Relaxed structures: InAs/InP on AlP0.25Sb0.75(001)

Each layer is strained to the substrate's lattice, and an alloy is one quasirandom cell.

Bulk InP, strained in its (001) plane (InP), relaxed in r2SCAN+rVV10:
{"group": "I-4m2", "cell": {"a": 4.235, "c": 5.764}, "sites": [["In", "2a", 0, 0, 0], ["P", "2d", 0, 0.5, 0.75]]}

A superlattice of the two layers (6 As, 12 In and 6 P atoms), relaxed in r2SCAN:
24
Lattice="4.2349 0 0 0 4.2349 0 0 0 35.8857" pbc="T T T"
In 0 0 0.758
As 2.117 0 2.307
In 2.117 2.117 3.856
As 0 2.117 5.407
In 0 0 6.957
As 2.117 0 8.507
In 2.117 2.117 10.056
As 0 2.117 11.604
In 0 0 13.151
As 2.117 0 14.697
In 2.117 2.117 16.242
As 0 2.117 17.788
In 0 0 19.331
P 2.117 0 20.773
In 2.117 2.117 22.214
P 0 2.117 23.653
In 0 0 25.093
P 2.117 0 26.533
In 2.117 2.117 27.975
P 0 2.117 29.417
In 0 0 30.86
P 2.117 0 32.304
In 2.117 2.117 33.749
P 0 2.117 35.193
